Relaxed structures: P-62m Pd2Ge(10-10) on Im-3m W(110)

3 cells of Pd2Ge(10-10) on 10 of W(110), with [1-21-3] along [1-12]; the film is strained by +3.0% and −1.8% in the plane and −0.6% along its normal. The learned potential PET-MAD placed the film on the substrate, for up to three pairs of terminations. DFT then relaxed up to 6 Å on each side of the interface, with the rest of the substrate held and the rest of the film rigid, and the same atoms of each slab alone.

The interface (18 Ge, 36 Pd and 60 W atoms), relaxed in r2SCAN+rVV10:
114
Lattice="0 7.7376 0 -9.1188 2.5792 0 0 0 36" pbc="T T F"
W -4.559 1.292 6.511
W -1.823 1.292 6.511
W -8.206 3.872 6.511
W -5.47 3.872 6.511
W -2.735 3.872 6.511
W 0.001 3.872 6.511
W -6.382 6.451 6.511
W -3.647 6.451 6.511
W -0.911 6.451 6.511
W -7.294 9.03 6.511
W -9.118 2.58 8.662
W -6.382 2.58 8.662
W -3.646 2.58 8.662
W -0.911 2.58 8.662
W -7.294 5.16 8.662
W -4.558 5.16 8.662
W -1.822 5.16 8.662
W -8.206 7.739 8.662
W -5.47 7.739 8.662
W -2.734 7.739 8.662
W -4.559 1.29 10.89
W -1.824 1.29 10.89
W -8.207 3.869 10.89
W -5.471 3.869 10.89
W -2.736 3.869 10.89
W 0 3.869 10.89
W -6.383 6.448 10.89
W -3.647 6.448 10.89
W -0.912 6.448 10.89
W -7.295 9.027 10.89
W -6.387 2.581 13.123
W -3.648 2.58 13.121
W -0.91 2.58 13.126
W -7.296 5.155 13.121
W -4.559 5.155 13.127
W -1.825 5.156 13.116
W -8.207 7.736 13.122
W -5.473 7.738 13.113
W -2.736 7.739 13.123
W -0.003 7.735 13.118
W -4.561 1.306 15.348
W -0.003 3.861 15.348
W -6.391 6.438 15.347
W -3.648 6.457 15.335
W -7.297 9.031 15.338
W -1.825 1.297 15.358
W -8.21 3.865 15.382
W -5.465 3.879 15.372
W -2.721 3.88 15.379
W -0.907 6.46 15.354
W -8.244 7.701 17.527
W -5.505 7.73 17.507
W -6.391 2.569 17.579
W -3.672 2.589 17.56
W -0.916 2.592 17.605
W -7.295 5.126 17.579
W -4.502 5.202 17.559
W -1.786 5.219 17.553
W -0.014 7.706 17.584
W -2.766 7.77 17.55
Pd -2.526 3.809 19.62
Pd -5.431 3.93 19.663
Ge -6.133 6.452 19.652
Pd -7.378 8.897 19.658
Pd -4.462 8.939 19.693
Pd -1.586 1.084 19.796
Ge -8.18 3.743 19.787
Pd -8.8 6.31 19.878
Ge -2.925 6.603 19.865
Pd -0.722 6.458 21.356
Pd -3.826 5.119 21.611
Ge -4.303 2.566 21.751
Pd -6.81 2.962 21.753
Ge -1.359 4.026 21.854
Ge -7.511 8.245 22.007
Pd -0.22 1.828 22.097
Pd -6.511 6.012 22.066
Pd -3.275 7.971 22.056
Pd -2.557 2.584 23.706
Ge -4.482 6.327 23.68
Ge -1.44 7.99 23.652
Pd -5.639 8.597 23.741
Pd -5.091 3.823 23.779
Ge -7.478 4.431 23.771
Pd -2.081 5.532 23.752
Pd -8.685 6.795 23.798
Pd -8.295 9.743 23.814
Pd -0.306 1.871 25.282
Pd -6.385 6.169 25.282
Pd -3.345 7.889 25.282
Ge -4.473 2.355 25.654
Ge -1.433 4.074 25.654
Ge -7.513 8.373 25.654
Pd -6.902 3.306 25.986
Pd -3.863 5.025 25.986
Pd -0.823 6.745 25.986
Pd -2.383 2.145 27.16
Pd -8.462 6.443 27.16
Pd -5.422 8.163 27.16
Ge -9.086 3.669 27.578
Ge -6.046 5.388 27.578
Ge -3.007 7.108 27.578
Pd -4.878 3.181 27.964
Pd -1.838 4.9 27.964
Pd -7.917 9.199 27.964
Pd -7.24 3.942 29.176
Pd -4.201 5.662 29.176
Pd -1.161 7.381 29.176
Pd -0.646 2.643 29.4
Pd -6.725 6.942 29.4
Pd -3.686 8.662 29.4
Ge -2.993 3.332 29.512
Ge -9.072 7.631 29.512
Ge -6.032 9.35 29.512

The strained slab of P-62m Pd2Ge(10-10) alone (18 Ge and 36 Pd atoms), relaxed in r2SCAN+rVV10:
54
Lattice="0 7.7376 0 -9.1188 2.5792 0 0 0 23.04" pbc="T T F"
Pd -1.892 4.917 6.544
Pd -4.985 3.183 6.551
Pd -7.672 9.438 6.571
Ge -9.084 3.683 6.932
Ge -6.056 5.383 6.931
Ge -2.925 7.121 6.93
Pd -5.336 7.971 7.248
Pd -2.388 2.058 7.255
Pd -8.463 6.379 7.306
Pd -3.937 5.183 8.4
Pd -0.805 6.841 8.396
Pd -6.94 3.526 8.483
Ge -4.545 2.344 8.722
Ge -1.541 4.05 8.726
Ge -7.562 8.378 8.696
Pd -0.349 1.918 9.233
Pd -6.416 6.247 9.247
Pd -3.321 7.944 9.231
Pd -5.113 3.762 10.68
Ge -7.482 4.518 10.716
Pd -2.092 5.474 10.664
Ge -4.435 6.233 10.694
Ge -1.378 7.926 10.707
Pd -5.629 8.623 10.711
Pd -8.153 9.765 10.669
Pd -2.603 2.599 10.761
Pd -8.695 6.895 10.759
Pd -0.295 1.874 12.242
Pd -6.374 6.172 12.242
Pd -3.335 7.892 12.242
Ge -4.463 2.358 12.614
Ge -1.423 4.078 12.614
Ge -7.502 8.376 12.614
Pd -6.892 3.309 12.946
Pd -3.852 5.028 12.946
Pd -0.812 6.748 12.946
Pd -2.372 2.148 14.12
Pd -8.451 6.447 14.12
Pd -5.412 8.166 14.12
Ge -9.075 3.672 14.538
Ge -6.036 5.391 14.538
Ge -2.996 7.111 14.538
Pd -4.867 3.184 14.924
Pd -1.827 4.903 14.924
Pd -7.907 9.202 14.924
Pd -7.23 3.945 16.136
Pd -4.19 5.665 16.136
Pd -1.151 7.384 16.136
Pd -0.635 2.647 16.36
Pd -6.715 6.945 16.36
Pd -3.675 8.665 16.36
Ge -2.982 3.335 16.472
Ge -9.062 7.634 16.472
Ge -6.022 9.353 16.472

The interface (18 Ge, 36 Pd and 60 W atoms), relaxed in r2SCAN+rVV10:
114
Lattice="0 7.7376 0 -9.1188 2.5792 0 0 0 38.4" pbc="T T F"
W -4.559 1.292 7.687
W -1.823 1.292 7.687
W -8.206 3.872 7.687
W -5.47 3.872 7.687
W -2.735 3.872 7.687
W 0.001 3.872 7.687
W -6.382 6.451 7.687
W -3.647 6.451 7.687
W -0.911 6.451 7.687
W -7.294 9.03 7.687
W -9.118 2.58 9.838
W -6.382 2.58 9.838
W -3.646 2.58 9.838
W -0.911 2.58 9.838
W -7.294 5.16 9.838
W -4.558 5.16 9.838
W -1.822 5.16 9.838
W -8.206 7.739 9.838
W -5.47 7.739 9.838
W -2.734 7.739 9.838
W -4.559 1.29 12.066
W -1.824 1.29 12.066
W -8.207 3.869 12.066
W -5.471 3.869 12.066
W -2.736 3.869 12.066
W 0 3.869 12.066
W -6.383 6.448 12.066
W -3.647 6.448 12.066
W -0.912 6.448 12.066
W -7.295 9.027 12.066
W 0 0.003 14.294
W -6.382 2.582 14.294
W -3.647 2.58 14.299
W -0.913 2.586 14.297
W -7.293 5.162 14.297
W -4.56 5.16 14.303
W -1.827 5.157 14.296
W -8.2 7.737 14.297
W -5.469 7.738 14.297
W -2.736 7.736 14.297
W -4.559 1.292 16.531
W -1.829 1.292 16.523
W -8.203 3.882 16.519
W -5.465 3.885 16.536
W -0.006 3.863 16.527
W -3.646 6.441 16.539
W -0.9 6.447 16.511
W -7.285 9.026 16.508
W -2.745 3.868 16.558
W -6.373 6.449 16.571
W -9.067 2.587 18.699
W -6.368 2.579 18.679
W -1.784 5.173 18.719
W -8.207 7.719 18.697
W -2.705 7.738 18.664
W -3.682 2.594 18.773
W -0.965 2.556 18.761
W -7.315 5.126 18.773
W -4.564 5.155 18.815
W -5.428 7.766 18.783
Pd -7.208 8.999 20.784
Ge -6.434 6.362 20.888
Pd -9.068 6.501 20.89
Pd -1.052 6.622 20.911
Ge -3.63 6.756 20.943
Pd -2.578 1.434 20.983
Pd -5.713 3.677 20.995
Ge -9.105 3.921 20.992
Pd -2.871 4.277 20.965
Pd -4.684 8.441 22.692
Ge -3.819 3.053 22.849
Pd -4.897 5.63 22.848
Ge -6.782 1.966 23.045
Pd -1.317 2.727 23.003
Ge -0.739 5.201 22.968
Pd -7.385 7.163 23.031
Pd -7.841 4.203 23.09
Pd -2.042 7.505 23.379
Pd -2.727 4.872 24.447
Pd -5.569 3.468 24.549
Pd -8.71 9.402 24.503
Ge -0.665 1.31 24.89
Ge -6.727 5.674 24.884
Ge -3.942 7.155 24.852
Pd -3.177 2.005 25.097
Pd -0.112 4.035 25.255
Pd -6.169 8.419 25.261
Pd -7.715 3.598 26.4
Pd -4.676 5.317 26.4
Pd -1.636 7.037 26.4
Ge -5.258 2.533 26.779
Ge -2.218 4.252 26.779
Ge -8.298 8.551 26.779
Pd -1.101 2.086 27.194
Pd -7.18 6.384 27.194
Pd -4.141 8.104 27.194
Pd -5.958 4.016 28.583
Pd -2.919 5.735 28.583
Pd -8.998 10.034 28.583
Pd -3.394 2.766 28.733
Pd -0.355 4.485 28.733
Pd -6.434 8.784 28.733
Ge -8.301 4.745 28.776
Ge -5.262 6.465 28.776
Ge -2.222 8.184 28.776
Pd -1.089 2.05 30.296
Pd -7.169 6.348 30.296
Pd -4.129 8.068 30.296
Ge -5.212 2.56 30.544
Ge -2.172 4.28 30.544
Ge -8.251 8.578 30.544
Pd -7.567 3.241 30.734
Pd -4.527 4.961 30.734
Pd -1.488 6.68 30.734

The strained slab of P-62m Pd2Ge(10-10) alone (18 Ge and 36 Pd atoms), relaxed in r2SCAN+rVV10:
54
Lattice="0 7.7376 0 -9.1188 2.5792 0 0 0 23.04" pbc="T T F"
Pd -2.982 1.96 6.621
Pd -9.064 6.256 6.622
Pd -6.022 7.973 6.625
Ge -0.625 1.275 6.797
Ge -6.708 5.572 6.798
Ge -3.663 7.296 6.795
Pd -5.647 3.342 7.081
Pd -2.602 5.065 7.077
Pd -8.68 9.362 7.081
Ge -3.723 3.443 8.58
Pd -7.935 4.071 8.622
Ge -0.683 5.16 8.583
Pd -4.893 5.794 8.612
Pd -1.853 7.511 8.617
Ge -6.761 9.457 8.586
Pd -1.378 2.708 8.773
Pd -7.457 7.006 8.774
Pd -4.414 8.729 8.773
Pd -5.653 3.384 10.156
Pd -2.616 5.102 10.156
Pd -8.695 9.399 10.157
Ge -0.691 1.254 10.582
Ge -6.769 5.553 10.582
Ge -3.73 7.273 10.582
Pd -3.158 2.338 10.97
Pd -0.119 4.054 10.969
Pd -6.196 8.354 10.968
Pd -7.708 3.611 12.076
Pd -4.668 5.33 12.076
Pd -1.629 7.05 12.076
Ge -5.251 2.545 12.455
Ge -2.211 4.265 12.455
Ge -8.29 8.563 12.455
Pd -1.093 2.098 12.87
Pd -7.173 6.397 12.87
Pd -4.133 8.117 12.87
Pd -5.951 4.028 14.259
Pd -2.911 5.748 14.259
Pd -8.991 10.046 14.259
Pd -3.387 2.779 14.409
Pd -0.347 4.498 14.409
Pd -6.427 8.797 14.409
Ge -8.294 4.758 14.453
Ge -5.254 6.477 14.453
Ge -2.215 8.197 14.453
Pd -1.082 2.062 15.972
Pd -7.161 6.361 15.972
Pd -4.122 8.081 15.972
Ge -5.204 2.573 16.22
Ge -2.165 4.292 16.22
Ge -8.244 8.591 16.22
Pd -7.559 3.254 16.41
Pd -4.52 4.973 16.41
Pd -1.48 6.693 16.41

The interface (18 Ge, 36 Pd and 60 W atoms), relaxed in r2SCAN+rVV10:
114
Lattice="0 7.7376 0 -9.1188 2.5792 0 0 0 38.4" pbc="T T F"
W -4.559 1.292 7.583
W -1.823 1.292 7.583
W -8.206 3.872 7.583
W -5.47 3.872 7.583
W -2.735 3.872 7.583
W 0.001 3.872 7.583
W -6.382 6.451 7.583
W -3.647 6.451 7.583
W -0.911 6.451 7.583
W -7.294 9.03 7.583
W -9.118 2.58 9.734
W -6.382 2.58 9.734
W -3.646 2.58 9.734
W -0.911 2.58 9.734
W -7.294 5.16 9.734
W -4.558 5.16 9.734
W -1.822 5.16 9.734
W -8.206 7.739 9.734
W -5.47 7.739 9.734
W -2.734 7.739 9.734
W -4.559 1.29 11.962
W -1.824 1.29 11.962
W -8.207 3.869 11.962
W -5.471 3.869 11.962
W -2.736 3.869 11.962
W 0 3.869 11.962
W -6.383 6.448 11.962
W -3.647 6.448 11.962
W -0.912 6.448 11.962
W -7.295 9.027 11.962
W -6.387 2.575 14.193
W -3.644 2.577 14.194
W -0.909 2.579 14.193
W -7.297 5.156 14.194
W -4.559 5.153 14.189
W -1.826 5.159 14.194
W -8.21 7.74 14.191
W -5.468 7.738 14.192
W -2.733 7.742 14.199
W -0.003 7.737 14.195
W -1.829 1.282 16.448
W -8.204 3.868 16.442
W -5.459 3.86 16.413
W -2.726 3.855 16.42
W -0.001 3.864 16.419
W -6.385 6.448 16.402
W -3.641 6.457 16.422
W -0.912 6.455 16.441
W -7.3 9.037 16.429
W -4.573 9.024 16.451
W -3.639 2.589 18.646
W -1.842 5.121 18.61
W -7.242 5.191 18.619
W -4.538 5.156 18.569
W -5.553 7.674 18.614
W -8.215 7.753 18.599
W -0.001 0.011 18.68
W -6.367 2.603 18.669
W -0.879 2.594 18.658
W -2.777 7.721 18.651
Ge -1.606 1.141 20.737
Pd -4.664 8.982 20.695
Pd -1.33 6.32 20.841
Ge -4.02 6.409 20.84
Pd -8.589 6.516 20.826
Pd -7.55 9.162 20.797
Pd -2.35 3.577 20.904
Ge -7.748 3.985 20.852
Pd -5.199 3.98 20.861
Pd -6.149 6.285 22.334
Pd -0.277 2.023 22.625
Pd -2.984 8.021 22.589
Ge -4.21 2.592 22.837
Ge -0.947 4.516 22.816
Pd -3.545 5.142 23.036
Ge -7.194 8.377 23.024
Pd -6.781 3.251 23.092
Pd -0.442 6.998 23.344
Pd -2.176 2.145 24.548
Pd -8.113 6.371 24.478
Pd -5.059 8.146 24.47
Ge -5.646 5.569 24.694
Ge -8.73 3.778 24.86
Ge -2.622 7.206 24.855
Pd -4.676 3.348 25.122
Pd -1.574 4.977 25.144
Pd -7.604 9.288 25.244
Ge -5.696 1.615 26.711
Ge -2.656 3.334 26.711
Pd -6.91 4.01 26.7
Pd -3.87 5.729 26.7
Pd -0.831 7.449 26.7
Ge -8.736 7.633 26.711
Pd -0.312 2.598 26.767
Pd -6.391 6.897 26.767
Pd -3.352 8.616 26.767
Pd -4.609 3.3 28.194
Pd -1.57 5.019 28.194
Pd -7.649 9.318 28.194
Ge -8.789 3.743 28.681
Ge -5.75 5.462 28.681
Ge -2.71 7.182 28.681
Pd -2.11 2.272 29.015
Pd -8.189 6.571 29.015
Pd -5.149 8.29 29.015
Pd -6.63 3.416 30.119
Pd -3.59 5.136 30.119
Pd -0.55 6.855 30.119
Ge -4.214 2.489 30.508
Ge -1.175 4.209 30.508
Ge -7.254 8.507 30.508
Pd -0.015 2.046 30.861
Pd -6.094 6.345 30.861
Pd -3.054 8.064 30.861

The strained slab of P-62m Pd2Ge(10-10) alone (18 Ge and 36 Pd atoms), relaxed in r2SCAN+rVV10:
54
Lattice="0 7.7376 0 -9.1188 2.5792 0 0 0 23.04" pbc="T T F"
Ge -1.2 0.436 6.602
Pd -7.954 2.319 6.64
Pd -4.929 4.021 6.636
Ge -7.28 4.744 6.603
Pd -1.878 5.75 6.633
Ge -4.239 6.445 6.598
Pd -2.402 2.731 6.892
Pd -8.472 7.037 6.891
Pd -5.433 8.746 6.875
Pd -0.057 2.011 8.134
Pd -6.129 6.314 8.139
Pd -3.097 8.022 8.135
Ge -4.273 2.496 8.476
Ge -1.225 4.224 8.475
Ge -7.296 8.528 8.475
Pd -6.685 3.581 8.906
Pd -3.638 5.279 8.891
Pd -0.6 7.006 8.895
Pd -2.08 2.159 10.089
Pd -8.158 6.457 10.09
Pd -5.117 8.181 10.092
Ge -8.767 3.771 10.443
Ge -5.719 5.493 10.444
Ge -2.684 7.209 10.441
Pd -4.592 3.279 10.771
Pd -1.553 4.998 10.771
Pd -7.633 9.297 10.77
Ge -5.691 1.615 12.317
Ge -2.651 3.335 12.317
Pd -6.904 4.011 12.306
Pd -3.865 5.73 12.306
Pd -0.825 7.45 12.306
Ge -8.73 7.633 12.317
Pd -0.306 2.599 12.373
Pd -6.386 6.898 12.373
Pd -3.346 8.617 12.373
Pd -4.604 3.3 13.8
Pd -1.564 5.02 13.8
Pd -7.643 9.318 13.8
Ge -8.784 3.744 14.287
Ge -5.744 5.463 14.287
Ge -2.704 7.183 14.287
Pd -2.104 2.273 14.621
Pd -8.183 6.572 14.621
Pd -5.144 8.291 14.621
Pd -6.624 3.417 15.725
Pd -3.584 5.136 15.725
Pd -0.545 6.856 15.725
Ge -4.209 2.49 16.114
Ge -1.169 4.21 16.114
Ge -7.248 8.508 16.114
Pd -0.009 2.047 16.466
Pd -6.088 6.345 16.466
Pd -3.049 8.065 16.466
